Relaxed point defects in SrKSiTe3 (C2/m)

Each is one defect in a periodic cell, named by the atoms that it adds and removes. Nearby atoms may have rearranged, and its site needn't be the most stable one. Unless it was free, the lattice is the bulk crystal's, which may come from another functional.

Si in place of one Te atom (K8Si9Sr8Te23, charge -1, atomic moments summing to 0.3 μB), relaxed in r2SCAN:
48
Lattice="-6.5564 -6.7271 8.8936 -6.5564 6.7271 8.8936 -9.1944 -6.7271 -8.735" pbc="T T T"
Si -9.09 -6.525 -7.486
K -10.463 -4.418 -4.393
Te -9.433 -6.727 -1.893
Te -9.121 -2.08 -1.859
Te -13.034 -8.78 -1.831
Te -13.025 -4.648 -1.823
Si -11.814 -6.72 -1.054
Sr -3.93 -2.22 -0.02
Sr -7.871 -4.494 0.078
Sr -11.832 -2.205 0.127
Sr -15.679 -9.05 0.24
Sr -15.741 -4.449 0.164
Si -7.873 0 1.249
Si -11.787 -6.713 1.297
Te -2.386 -0.038 1.945
Te -6.632 -2.064 2.006
Si -14.558 -11.368 2.106
Te -10.57 -8.781 2.067
Te -14.167 -6.682 2.129
Te -10.567 -4.642 2.061
Te -14.492 -1.998 2.102
Te -10.241 -0.005 2.125
K -13.23 -9.209 4.441
K -13.169 -4.28 4.534
K -5.247 -4.344 4.484
K -17.058 -2.356 4.538
K -9.161 -2.413 4.53
K -9.172 2.399 4.533
Te -12.109 -6.715 6.919
Te -7.777 4.656 6.932
Te -19.933 -6.742 7.01
Te -15.73 -4.665 7.044
Te -7.775 -4.655 6.956
Te -11.721 -2.094 7.004
Te -8.109 -0.031 6.958
Te -11.74 2.036 6.968
Si -14.476 -6.723 7.79
Si -10.501 -0.017 7.757
Sr -10.467 -4.527 8.938
Sr -14.451 -2.253 8.962
Sr -18.503 -4.508 9.084
Si -10.485 -0.009 10.104
Te -13.207 -4.657 10.909
Te -9.249 -2.066 10.877
Te -12.866 -0.017 10.945
Te -9.287 2.079 10.852
K -11.789 -2.4 13.365
Si -13.102 0.002 16.689

Te in place of one K atom (K7Si8Sr8Te25, charge +1), relaxed in r2SCAN:
48
Lattice="-6.5564 -6.7271 8.8936 -6.5564 6.7271 8.8936 -9.1944 -6.7271 -8.735" pbc="T T T"
Si -9 -6.698 -7.542
Te -11.829 -4.312 -5.089
Te -9.337 -6.757 -1.971
Te -12.897 -4.68 -1.966
Te -12.982 -8.802 -1.896
Te -9.126 -2.058 -1.9
Si -11.687 -6.773 -1.142
Sr -7.907 -4.491 0.023
Sr -15.605 -8.998 0.134
Sr -4.038 -2.331 0.067
Sr -11.783 -2.227 0.068
Si -11.774 -6.717 1.214
Si -7.9 -0.025 1.276
Te -10.646 -8.808 2.043
Te -14.159 -6.657 2.023
Te -10.559 -4.666 2.008
Te -14.376 -11.398 2.105
Te -14.523 -2.138 2.062
Te -6.677 -2.097 2.061
Te -10.282 -0.034 2.1
Te -2.249 0.024 2.104
K -13.274 -9.123 4.537
K -5.255 -4.314 4.486
K -9.237 -2.449 4.503
K -9.284 2.358 4.505
K -13.043 -4.415 4.562
K -16.93 -2.48 4.654
Te -8.113 -0.09 6.923
Te -19.998 -6.756 6.999
Te -12.033 -6.781 7.032
Te -15.582 -4.678 7.038
Te -11.712 1.971 7.027
Te -7.909 4.716 7.038
Te -7.836 -4.634 7.051
Te -11.709 -2.146 7.09
Si -14.437 -6.779 7.827
Si -10.47 -0.081 7.796
Sr -6.528 2.225 8.746
Sr -18.314 -4.533 8.937
Sr -10.569 -4.536 9.011
Sr -14.474 -2.236 9.006
Si -10.493 0.029 10.149
Te -9.154 2.031 10.882
Te -13.272 -4.676 10.967
Te -12.844 0.001 10.983
Te -8.847 -1.738 11.255
K -12.048 -2.369 13.417
Si -13.153 0.021 16.643

Te in place of one K atom (K7Si8Sr8Te25, charge +3), loosely relaxed in r2SCAN:
48
Lattice="-6.5564 -6.7271 8.8936 -6.5564 6.7271 8.8936 -9.1944 -6.7271 -8.735" pbc="T T T"
Si -9.185 -6.713 -7.349
Te -10.516 -4.525 -4.314
Te -9.509 -6.52 -2.408
Te -12.931 -4.646 -2.299
Te -9.088 -2.168 -1.982
Te -13.034 -8.802 -1.877
Si -11.84 -6.706 -1.276
Sr -7.829 -4.536 0.012
Sr -4.101 -2.395 0.007
Sr -11.826 -2.184 -0.01
Sr -15.733 -8.907 0.256
Si -11.701 -6.601 1.086
Si -7.923 -0.096 1.207
Te -10.466 -8.651 1.859
Te -14.059 -6.598 1.949
Te -10.542 -4.55 1.88
Te -6.703 -2.148 1.998
Te -10.3 -0.047 2.043
Te -14.521 -2.066 2.147
Te -2.327 0.19 2.512
Te -14.675 -11.368 2.584
K -12.935 -8.943 4.491
K -12.996 -4.357 4.53
K -5.371 -4.358 4.468
K -9.185 -2.381 4.499
K -9.181 2.299 4.499
K -17.054 -2.717 4.581
Te -8.067 -0.045 6.948
Te -12.017 -6.754 6.986
Te -15.636 -4.71 6.986
Te -11.667 -2.137 6.999
Te -11.703 1.935 6.961
Te -7.831 -4.555 7.122
Te -7.894 4.801 7.139
Te -20.057 -6.588 7.219
Si -14.421 -6.784 7.729
Si -10.44 -0.089 7.794
Si -6.667 -6.602 7.916
Sr -6.669 2.285 8.89
Sr -10.53 -4.515 9.002
Sr -18.243 -4.441 9.003
Sr -14.259 -2.41 8.997
Si -10.491 -0.051 10.163
Te -13.214 -4.803 10.937
Te -12.895 -0.039 10.909
Te -9.285 2.031 10.905
Te -9.249 -2.143 10.984
K -11.967 -2.211 13.403

Te in place of one K atom (K7Si8Sr8Te25, charge -1), loosely relaxed in r2SCAN:
48
Lattice="-6.5564 -6.7271 8.8936 -6.5564 6.7271 8.8936 -9.1944 -6.7271 -8.735" pbc="T T T"
Te -8.982 -2.069 -1.851
Te -9.388 -6.617 -1.794
Te -13.079 -4.732 -1.767
Te -12.932 -8.856 -1.731
Si -11.757 -6.745 -0.999
Sr -4.047 -2.297 -0.339
Sr -11.742 -2.227 -0.037
Sr -15.763 -4.472 0.221
Sr -7.851 -4.468 0.201
Si -15.565 -0.019 1.225
Si -11.792 -6.707 1.342
Si -7.864 0.04 1.27
Te -2.274 -0.382 1.657
Te -6.501 -1.964 1.99
Te -14.641 -11.351 2.105
Te -10.535 -8.739 2.142
Te -14.187 -6.741 2.142
Te -10.636 -4.587 2.079
Te -14.334 -2.041 2.055
Te -10.238 -0.117 2.121
Te -3.027 1.047 3.984
K -13.25 -9.15 4.507
K -5.237 -4.261 4.466
K -9.101 -2.435 4.526
K -9.265 2.391 4.512
K -13.192 -4.28 4.572
K -17.017 -2.104 4.637
Te -19.861 -6.643 6.944
Te -8.118 0.076 6.886
Te -11.891 1.89 6.862
Te -7.638 4.617 6.857
Te -12.054 -6.499 7.012
Te -7.857 -4.699 7.01
Te -15.754 -4.652 7.052
Te -11.555 -2.23 7.128
Si -10.496 -0.031 7.75
Si -14.44 -6.673 7.82
Sr -6.548 -2.208 8.827
Sr -14.429 -2.188 8.931
Sr -18.369 -4.515 9.159
Sr -10.418 -4.472 9.413
Si -10.421 0.084 10.092
Te -9.367 2.282 10.761
Te -13.394 -4.538 10.961
Te -9.066 -1.832 10.957
Te -12.792 -0.033 10.977
K -11.509 -2.512 13.319
Si -13.041 0.005 16.52

Te in place of one K atom (K7Si8Sr8Te25, charge -3), loosely relaxed in r2SCAN:
48
Lattice="-6.5564 -6.7271 8.8936 -6.5564 6.7271 8.8936 -9.1944 -6.7271 -8.735" pbc="T T T"
Te -10.512 -3.948 -4.297
Te -9.246 -1.937 -2.109
Te -13.093 -8.868 -1.814
Te -9.509 -6.809 -1.744
Te -13.284 -4.856 -1.534
Si -11.885 -6.821 -0.954
Sr -7.936 -4.375 -0.128
Sr -3.92 -2.17 -0.137
Sr -11.8 -2.301 -0.031
Sr -15.759 -9.008 0.256
Sr -15.864 -4.554 0.34
Si -15.678 -0.086 1.222
Si -7.809 0.1 1.259
Si -11.856 -6.804 1.384
Te -14.312 -11.551 1.792
Te -6.626 -2.039 1.948
Te -2.3 -0.086 1.857
Te -10.569 -4.7 2.026
Te -14.442 -2.118 2.079
Te -10.22 -0.007 2.07
Te -10.703 -8.904 2.156
Te -14.22 -6.782 2.283
K -13.662 -9.558 4.405
K -5.312 -4.35 4.437
K -9.177 -2.374 4.501
K -9.18 2.422 4.498
K -13.063 -4.346 4.566
K -17.051 -2.201 4.58
Te -11.759 2.151 6.814
Te -19.898 -6.769 6.888
Te -8.143 0.014 6.932
Te -7.653 4.536 6.854
Te -12.006 -6.572 7.032
Te -7.81 -4.71 6.969
Te -15.538 -4.497 7.041
Te -11.737 -2.043 7.049
Si -10.555 0.098 7.738
Si -14.436 -6.679 7.818
Sr -18.25 -4.561 8.854
Sr -10.428 -4.372 9.134
Sr -14.445 -2.186 9.129
Si -10.483 0.05 10.072
Te -12.911 0.138 10.861
Te -9.405 2.242 10.854
Te -13.157 -4.576 11.085
Te -9.116 -1.929 11.093
K -11.256 -2.816 13.492
Si -13.071 -0.079 16.514

Te in place of one K atom (K7Si8Sr8Te25, charge +2, atomic moments summing to 0.6 μB), loosely relaxed in r2SCAN:
48
Lattice="-6.5564 -6.7271 8.8936 -6.5564 6.7271 8.8936 -9.1944 -6.7271 -8.735" pbc="T T T"
Si -9.344 -6.847 -7.412
Te -10.615 -4.597 -4.295
Te -9.632 -6.483 -2.396
Te -13.085 -4.606 -2.033
Te -9.074 -2.017 -1.945
Te -13.064 -8.812 -1.837
Si -11.933 -6.68 -1.204
Sr -7.832 -4.463 -0.027
Sr -4.019 -2.344 -0.047
Sr -11.792 -2.18 0.039
Sr -15.764 -8.916 0.262
Si -11.715 -6.641 1.147
Si -7.853 -0.024 1.247
Te -10.483 -8.697 1.913
Te -10.514 -4.591 1.909
Te -14.075 -6.655 2.019
Te -6.661 -2.115 1.977
Te -14.492 -2.078 2.122
Te -10.243 0.006 2.071
Te -2.53 -0.221 2.156
Te -14.987 -11.456 2.667
K -5.305 -4.318 4.447
K -13.027 -9.013 4.523
K -12.999 -4.336 4.518
K -17.063 -2.676 4.549
K -9.163 -2.39 4.494
K -9.144 2.365 4.525
Te -8.074 -0.041 6.929
Te -11.715 1.949 6.923
Te -12.001 -6.709 6.963
Te -15.56 -4.606 7.017
Te -11.653 -2.16 7.021
Te -7.806 4.755 7.011
Te -7.785 -4.581 7.081
Te -19.998 -6.599 7.194
Si -14.379 -6.711 7.782
Si -10.454 -0.075 7.763
Si -6.623 -6.646 7.86
Sr -6.6 2.271 8.861
Sr -10.459 -4.553 9.032
Sr -18.185 -4.443 8.954
Sr -14.212 -2.368 9.077
Si -10.476 -0.027 10.117
Te -9.261 2.045 10.843
Te -12.872 0.035 10.906
Te -13.135 -4.756 11.02
Te -9.246 -2.086 10.964
K -11.834 -2.225 13.376

Te in place of one K atom (K7Si8Sr8Te25, charge -2, atomic moments summing to 0.5 μB), loosely relaxed in r2SCAN:
48
Lattice="-6.5564 -6.7271 8.8936 -6.5564 6.7271 8.8936 -9.1944 -6.7271 -8.735" pbc="T T T"
Si -9.116 -6.793 -7.643
Te -10.486 -3.854 -4.225
Te -9.139 -1.911 -1.941
Te -13.079 -8.875 -1.829
Te -9.524 -6.774 -1.819
Te -13.313 -4.863 -1.574
Si -11.893 -6.812 -0.985
Sr -7.918 -4.428 -0.066
Sr -3.9 -2.153 -0.085
Sr -11.826 -2.328 -0.02
Sr -15.739 -9.021 0.225
Sr -15.86 -4.565 0.349
Si -7.826 0.071 1.255
Si -11.846 -6.812 1.356
Te -14.299 -11.536 1.825
Te -6.622 -2.041 1.944
Te -2.287 -0.026 1.939
Te -10.568 -4.715 2.023
Te -10.227 -0.024 2.048
Te -10.685 -8.908 2.122
Te -14.46 -2.117 2.091
Te -14.205 -6.803 2.265
K -13.576 -9.511 4.451
K -13.059 -4.337 4.533
K -5.317 -4.345 4.462
K -9.177 -2.383 4.498
K -9.186 2.412 4.501
K -17.05 -2.269 4.575
Te -19.912 -6.789 6.9
Te -8.141 0.007 6.941
Te -11.738 2.135 6.89
Te -7.668 4.535 6.892
Te -11.999 -6.614 6.981
Te -7.813 -4.725 6.968
Te -15.537 -4.496 7.007
Te -11.742 -2.044 7.041
Si -10.541 0.071 7.734
Si -14.391 -6.614 7.811
Sr -18.257 -4.572 8.845
Sr -10.449 -4.413 9.071
Sr -14.463 -2.168 9.08
Si -10.526 0.102 10.07
Te -9.207 -1.889 10.945
Te -12.915 0.092 10.913
Te -9.406 2.233 10.883
Te -13.19 -4.594 11.011
K -11.33 -2.774 13.443
Si -13.079 -0.083 16.539

Te in place of one Sr atom (K8Si8Sr7Te25, charge +2), loosely relaxed in r2SCAN:
48
Lattice="-6.5564 -6.7271 8.8936 -6.5564 6.7271 8.8936 -9.1944 -6.7271 -8.735" pbc="T T T"
Si -9.234 -6.661 -7.573
K -10.512 -4.341 -4.245
Te -9.576 -6.835 -1.903
Te -13.097 -4.652 -1.823
Te -9.063 -2.129 -1.848
Te -13.263 -8.809 -1.732
Si -11.935 -6.727 -1.037
Sr -7.874 -4.592 0.084
Sr -11.776 -2.218 0.086
Sr -3.973 -2.221 0.057
Sr -15.748 -4.322 0.161
Si -11.878 -6.782 1.291
Si -7.866 -0.025 1.253
Te -14.622 -11.185 1.964
Te -14.337 -6.833 2.019
Te -6.677 -2.122 2.005
Te -2.381 0.021 2.043
Te -10.611 -8.805 2.053
Te -10.712 -4.696 2.062
Te -10.244 -0.014 2.1
Te -14.431 -1.87 2.159
K -5.243 -4.34 4.398
K -9.197 -2.385 4.472
K -9.155 2.395 4.474
K -13.101 -9.114 4.577
K -13.15 -4.332 4.578
K -17.05 -2.443 4.555
Te -12.057 -6.733 6.947
Te -7.865 4.848 6.89
Te -19.919 -6.696 7.003
Te -15.67 -4.7 7.008
Te -11.68 -2.086 6.995
Te -7.968 -0.098 7.025
Te -11.604 2.025 6.985
Te -7.683 -4.463 7.081
Si -14.434 -6.756 7.797
Si -10.426 -0.054 7.756
Te -6.554 -2.24 8.888
Sr -18.329 -4.51 9.003
Sr -10.526 -4.51 8.951
Sr -14.429 -2.289 8.963
Si -10.369 0.001 10.085
Te -9.033 -2.074 10.783
Te -13.197 -4.689 10.932
Te -9.213 2.082 10.868
Te -12.728 -0.119 10.95
K -11.804 -2.442 13.388
Si -13.067 0.064 16.616

Te in place of one Sr atom (K8Si8Sr7Te25, charge -2), loosely relaxed in r2SCAN:
48
Lattice="-6.5564 -6.7271 8.8936 -6.5564 6.7271 8.8936 -9.1944 -6.7271 -8.735" pbc="T T T"
K -10.485 -4.251 -4.335
Te -9.366 -6.618 -1.852
Te -13.034 -8.623 -1.823
Te -9.111 -1.985 -1.846
Te -13 -4.588 -1.685
Si -11.755 -6.671 -0.992
Sr -3.829 -2.131 0.028
Sr -7.818 -4.388 0.085
Sr -11.8 -2.191 0.231
Sr -15.685 -4.943 0.452
Si -7.8 0.126 1.214
Si -11.725 -6.693 1.377
Si -15.665 -0.14 1.4
Te -6.619 -1.95 2.008
Te -2.313 0.048 2.017
Te -10.213 0.236 1.979
Te -10.512 -8.801 2.079
Te -10.447 -4.625 2.121
Te -14.391 -11.62 2.194
Te -14.555 -2.286 2.176
Te -13.983 -6.802 2.413
K -9.408 -2.087 4.332
K -9.106 2.45 4.456
K -13.07 -9.222 4.592
K -13.029 -4.287 4.624
K -5.436 -4.219 4.631
K -17.08 -2.296 4.65
Te -8.166 -5.804 6.488
Te -8.167 0.103 6.933
Te -12.03 -6.646 6.975
Te -15.671 -4.574 7.029
Te -7.719 -3.062 7.025
Te -11.831 -1.893 7.003
Te -11.676 2.19 7.029
Te -19.918 -6.792 7.067
Te -7.564 4.075 7.148
Si -14.423 -6.638 7.768
Si -10.52 0.095 7.835
Sr -10.198 -4.281 8.801
Sr -18.525 -4.336 8.944
Sr -14.409 -2.166 9.005
Si -10.524 0.06 10.203
Te -13.041 -4.583 10.841
Te -9.287 -1.941 10.99
Te -12.928 0.112 10.994
Te -9.365 2.167 10.983
K -11.812 -2.352 13.364
Si -13.064 -0.417 16.676

Te in place of one Sr atom (K8Si8Sr7Te25, charge +1, atomic moments summing to 0.6 μB), relaxed in r2SCAN:
48
Lattice="-6.5564 -6.7271 8.8936 -6.5564 6.7271 8.8936 -9.1944 -6.7271 -8.735" pbc="T T T"
Si -9.223 -6.727 -7.572
K -10.513 -4.272 -4.276
Te -12.986 -8.765 -1.996
Te -9.413 -6.691 -1.942
Te -9.043 -2.064 -1.872
Te -13.06 -4.641 -1.846
Si -11.812 -6.721 -1.156
Sr -7.875 -4.503 0.087
Sr -11.777 -2.216 0.054
Sr -3.969 -2.215 0.084
Sr -15.747 -4.464 0.163
Si -11.845 -6.807 1.187
Si -7.889 0.024 1.25
Te -14.292 -6.958 1.922
Te -14.57 -11.288 1.965
Te -10.595 -8.822 2.02
Te -10.724 -4.703 2.025
Te -6.693 -2.055 2.026
Te -14.432 -1.965 2.112
Te -10.281 0.03 2.054
Te -2.362 0.014 2.06
K -5.24 -4.271 4.429
K -13.161 -4.395 4.538
K -16.969 -2.399 4.55
K -9.25 -2.357 4.467
K -9.146 2.325 4.518
K -13.045 -9.086 4.583
Te -7.857 4.746 6.933
Te -19.943 -6.703 6.986
Te -12.022 -6.685 6.994
Te -15.645 -4.657 7.001
Te -11.697 -2.103 7.033
Te -11.595 2.018 7.026
Te -7.74 -4.569 7.08
Te -8.013 -0.214 7.117
Si -14.414 -6.706 7.797
Si -10.457 -0.078 7.86
Sr -18.356 -4.441 8.902
Te -6.553 -2.481 8.886
Sr -14.431 -2.219 8.962
Sr -10.501 -4.438 9.055
Si -10.49 0.009 10.203
Te -13.227 -4.647 10.937
Te -9.251 2.097 10.891
Te -9.303 -2.026 11.048
Te -12.888 0.019 10.988
K -11.881 -2.401 13.39
Si -13.083 -0.004 16.616

Te in place of one Sr atom (K8Si8Sr7Te25, charge -1, atomic moments summing to 0.6 μB), relaxed in r2SCAN:
48
Lattice="-6.5564 -6.7271 8.8936 -6.5564 6.7271 8.8936 -9.1944 -6.7271 -8.735" pbc="T T T"
Si -9.248 -6.765 -7.611
K -10.55 -4.308 -4.318
Te -9.36 -6.627 -1.866
Te -9.052 -2.03 -1.867
Te -12.995 -8.659 -1.813
Te -13.023 -4.613 -1.689
Si -11.746 -6.683 -0.993
Sr -3.903 -2.19 -0.028
Sr -7.819 -4.435 0.105
Sr -11.754 -2.206 0.155
Sr -15.639 -4.743 0.507
Si -7.815 0.086 1.231
Si -11.718 -6.707 1.371
Te -14.909 -11.186 1.647
Te -6.608 -1.984 2.013
Te -2.402 -0.09 2.029
Te -10.222 0.125 2.027
Te -10.473 -8.798 2.074
Te -10.48 -4.616 2.116
Te -14.434 -1.963 2.194
Te -14.012 -6.825 2.334
K -9.241 -2.198 4.418
K -9.116 2.38 4.442
K -13.013 -9.151 4.589
K -13.073 -4.291 4.587
K -5.368 -4.235 4.636
K -17.045 -2.349 4.659
Te -8.205 -5.644 6.51
Te -19.951 -6.787 7.037
Te -12.033 -6.606 7
Te -15.695 -4.613 7.045
Te -11.678 -2.025 7.032
Te -8.089 0.065 7.039
Te -11.687 2.073 6.997
Te -7.63 4.132 7.056
Te -7.534 -2.99 7.407
Si -14.426 -6.662 7.782
Si -10.489 0.032 7.877
Sr -18.497 -4.364 8.981
Sr -10.22 -4.335 8.988
Sr -14.382 -2.193 8.967
Si -10.5 0.051 10.241
Te -13.09 -4.607 10.871
Te -12.91 0.062 11.001
Te -9.368 2.194 10.96
Te -9.213 -1.898 11.06
K -11.79 -2.398 13.347
Si -13.111 -0.397 16.589

Te in place of one Si atom (K8Si7Sr8Te25, charge +2), relaxed in r2SCAN:
48
Lattice="-6.5564 -6.7271 8.8936 -6.5564 6.7271 8.8936 -9.1944 -6.7271 -8.735" pbc="T T T"
Te -9.221 -6.722 -7.572
K -10.478 -4.224 -4.229
Te -9.464 -6.723 -1.907
Te -9.033 -2.068 -1.867
Te -13.063 -8.79 -1.845
Te -13.067 -4.667 -1.843
Si -11.837 -6.727 -1.068
Sr -11.721 -2.273 0.031
Sr -7.876 -4.522 0.113
Sr -4.026 -2.307 0.051
Si -11.835 -6.728 1.284
Si -7.87 0.003 1.263
Te -10.273 -0.003 2.032
Te -10.625 -8.801 2.061
Te -10.635 -4.647 2.062
Te -6.646 -2.048 2.062
Te -14.398 -11.24 2.161
Te -14.194 -6.735 2.18
Te -14.384 -2.19 2.168
Te -2.583 -0.004 2.205
K -5.236 -4.247 4.411
K -9.256 -2.342 4.459
K -9.262 2.344 4.457
K -13.016 -9.02 4.656
K -13.021 -4.436 4.656
K -17.031 -2.505 4.666
Te -7.831 -4.641 6.948
Te -8.147 0.011 6.874
Te -19.943 -6.723 6.975
Te -11.998 -6.724 7.024
Te -15.596 -4.666 7.026
Te -11.748 -2.05 6.982
Te -11.76 2.045 6.983
Te -7.821 4.625 6.956
Si -14.393 -6.728 7.817
Si -10.513 0.002 7.76
Sr -18.278 -4.451 8.933
Sr -6.556 -2.141 8.859
Sr -6.547 2.143 8.88
Sr -10.583 -4.422 8.956
Sr -14.431 -2.203 8.994
Si -10.469 0.001 10.111
Te -9.227 -2.065 10.871
Te -9.232 2.071 10.87
Te -13.216 -4.666 10.951
Te -12.832 -0.003 10.995
K -11.784 -2.482 13.304
Si -13.158 -0.005 16.212

Te in place of one Si atom (K8Si7Sr8Te25, charge -2), loosely relaxed in r2SCAN:
48
Lattice="-6.5564 -6.7271 8.8936 -6.5564 6.7271 8.8936 -9.1944 -6.7271 -8.735" pbc="T T T"
K -10.459 -4.497 -4.537
Te -12.981 -8.805 -1.906
Te -9.411 -6.729 -1.936
Te -12.978 -4.652 -1.917
Te -9.211 -2.061 -1.83
Si -11.803 -6.728 -1.122
Sr -7.926 -4.475 0.043
Sr -11.974 -2.197 0.219
Sr -3.911 -2.151 0.184
Si -11.82 -6.724 1.236
Si -7.958 0.001 1.323
Te -14.631 0.001 1.672
Te -10.547 -8.745 2.031
Te -10.548 -4.701 2.026
Te -14.463 -10.492 2.111
Te -14.208 -6.724 2.068
Te -14.461 -2.963 2.107
Te -6.78 -2.104 2.052
Te -2.805 0 2.136
Te -10.322 0 2.198
K -5.214 -4.305 4.418
K -17.015 -2.228 4.353
K -9.278 -2.553 4.493
K -9.28 2.546 4.491
K -13.086 -8.935 4.673
K -13.093 -4.512 4.672
Te -8.273 -0.001 6.672
Te -19.813 -6.723 6.854
Te -11.768 -2.113 6.992
Te -11.767 2.114 6.991
Te -12.144 -6.723 7.104
Te -15.773 -4.67 7.069
Te -7.665 -4.724 7.127
Te -7.667 4.727 7.127
Si -10.59 0.001 7.696
Si -14.56 -6.728 7.864
Sr -6.603 -2.06 8.662
Sr -6.602 2.059 8.659
Sr -14.481 -2.253 8.94
Sr -10.466 -4.574 9.079
Sr -18.532 -4.529 9.12
Si -10.501 0.002 10.047
Te -9.233 -2.022 10.798
Te -9.233 2.025 10.799
Te -12.884 0.002 10.895
Te -13.334 -4.625 10.952
K -11.77 -2.42 13.313
Si -12.849 0.001 16.802

Te in place of one Si atom (K8Si7Sr8Te25, charge -4), relaxed in r2SCAN:
48
Lattice="-6.5564 -6.7271 8.8936 -6.5564 6.7271 8.8936 -9.1944 -6.7271 -8.735" pbc="T T T"
K -10.374 -4.581 -4.624
Te -12.953 -8.816 -1.946
Te -9.415 -6.727 -1.921
Te -12.961 -4.643 -1.941
Te -9.198 -2.056 -1.811
Si -11.816 -6.728 -1.13
Sr -7.93 -4.463 0.063
Sr -3.872 -2.206 0.061
Sr -12.06 -2.084 0.228
Si -11.845 -6.727 1.224
Si -7.896 0.002 1.349
Te -2.51 0.02 1.791
Te -10.555 -8.744 2.008
Te -14.242 -6.745 1.996
Te -10.555 -4.7 1.988
Te -6.686 -2.108 2.046
Te -14.381 -10.499 2.167
Te -14.383 -3.041 2.204
Te -10.286 0.006 2.183
Te -14.177 -0.056 2.276
K -16.925 -2.126 4.257
K -5.28 -4.406 4.515
K -9.293 -2.475 4.467
K -9.281 2.503 4.489
K -13.047 -8.907 4.67
K -12.991 -4.561 4.694
Te -8.275 -0.001 6.741
Te -7.925 -4.599 6.833
Te -7.875 4.618 6.888
Te -19.987 -6.707 6.993
Te -11.857 -2.049 6.967
Te -11.836 2.075 6.972
Te -12.125 -6.745 7.104
Te -15.723 -4.668 7.076
Si -10.607 0.005 7.703
Si -14.529 -6.732 7.889
Si -6.693 -6.696 8.29
Sr -6.635 -2.239 8.613
Sr -6.634 2.204 8.623
Sr -10.449 -4.51 8.933
Sr -14.489 -2.254 8.966
Sr -18.572 -4.622 9.097
Si -10.516 0.003 10.056
Te -9.257 -2.027 10.809
Te -9.253 2.024 10.82
Te -13.247 -4.612 10.943
Te -12.904 0.006 10.893
K -11.817 -2.301 13.417

Te in place of one Si atom (K8Si7Sr8Te25, charge +1, atomic moments summing to 0.6 μB), relaxed in r2SCAN:
48
Lattice="-6.5564 -6.7271 8.8936 -6.5564 6.7271 8.8936 -9.1944 -6.7271 -8.735" pbc="T T T"
Te -9.192 -6.723 -7.303
K -10.467 -4.245 -4.294
Te -13.032 -8.79 -1.88
Te -9.433 -6.724 -1.946
Te -13.045 -4.672 -1.882
Te -9.049 -2.067 -1.878
Si -11.81 -6.727 -1.107
Sr -7.873 -4.514 0.087
Sr -11.737 -2.285 0.052
Sr -4.011 -2.289 0.059
Si -11.805 -6.729 1.247
Si -7.88 0.002 1.262
Te -10.559 -8.768 2.043
Te -10.582 -4.675 2.04
Te -10.275 -0.003 2.05
Te -14.373 -11.01 2.112
Te -14.171 -6.738 2.121
Te -14.363 -2.426 2.116
Te -6.669 -2.063 2.052
Te -2.73 -0.008 2.2
K -5.246 -4.308 4.445
K -9.26 -2.385 4.458
K -9.268 2.39 4.459
K -13.013 -9.009 4.623
K -13.025 -4.447 4.623
K -17.015 -2.483 4.6
Te -8.172 0.011 6.817
Te -12.017 -6.722 7.023
Te -15.616 -4.666 7.014
Te -7.831 -4.666 7.009
Te -11.745 -2.064 6.98
Te -11.76 2.056 6.979
Te -7.813 4.656 7.013
Te -19.962 -6.716 7.096
Si -10.523 0.001 7.741
Si -14.412 -6.727 7.811
Sr -6.57 -2.126 8.796
Sr -6.565 2.127 8.82
Sr -18.29 -4.436 8.962
Sr -10.569 -4.44 8.97
Sr -14.426 -2.213 8.964
Si -10.469 -0.001 10.093
Te -13.241 -4.652 10.944
Te -9.225 -2.054 10.858
Te -9.236 2.059 10.859
Te -12.838 -0.006 10.959
K -11.795 -2.419 13.337
Si -13.156 0 16.517

Te in place of one Si atom (K8Si7Sr8Te25, charge -1, atomic moments summing to 0.5 μB), loosely relaxed in r2SCAN:
48
Lattice="-6.5564 -6.7271 8.8936 -6.5564 6.7271 8.8936 -9.1944 -6.7271 -8.735" pbc="T T T"
K -10.449 -4.352 -4.425
Te -9.406 -6.728 -1.954
Te -12.988 -8.799 -1.913
Te -12.988 -4.661 -1.922
Te -9.193 -2.06 -1.826
Si -11.791 -6.728 -1.128
Sr -7.902 -4.483 0.049
Sr -3.923 -2.2 0.143
Sr -11.924 -2.274 0.216
Si -11.8 -6.724 1.231
Si -7.95 -0.001 1.316
Te -15.035 0.002 1.692
Te -10.522 -8.734 2.042
Te -10.525 -4.71 2.04
Te -14.503 -10.537 2.101
Te -14.185 -6.725 2.054
Te -14.503 -2.915 2.098
Te -6.729 -2.082 2.055
Te -2.568 0.001 2.106
Te -10.326 -0.001 2.173
K -5.218 -4.347 4.435
K -9.27 -2.52 4.476
K -17.007 -2.374 4.468
K -9.271 2.519 4.475
K -13.068 -8.944 4.654
K -13.07 -4.508 4.654
Te -8.256 -0.001 6.674
Te -19.852 -6.722 7.001
Te -11.76 -2.107 6.986
Te -11.759 2.105 6.987
Te -12.122 -6.727 7.109
Te -15.746 -4.668 7.07
Te -7.728 -4.716 7.06
Te -7.729 4.718 7.06
Si -10.571 -0.001 7.696
Si -14.54 -6.728 7.863
Sr -6.609 -2.063 8.658
Sr -6.609 2.063 8.658
Sr -14.458 -2.243 8.944
Sr -10.479 -4.525 9.038
Sr -18.478 -4.452 9.118
Si -10.496 0.003 10.048
Te -9.233 -2.025 10.804
Te -9.231 2.031 10.807
Te -13.285 -4.647 10.949
Te -12.872 0.001 10.903
K -11.774 -2.378 13.331
Si -12.969 0 16.744
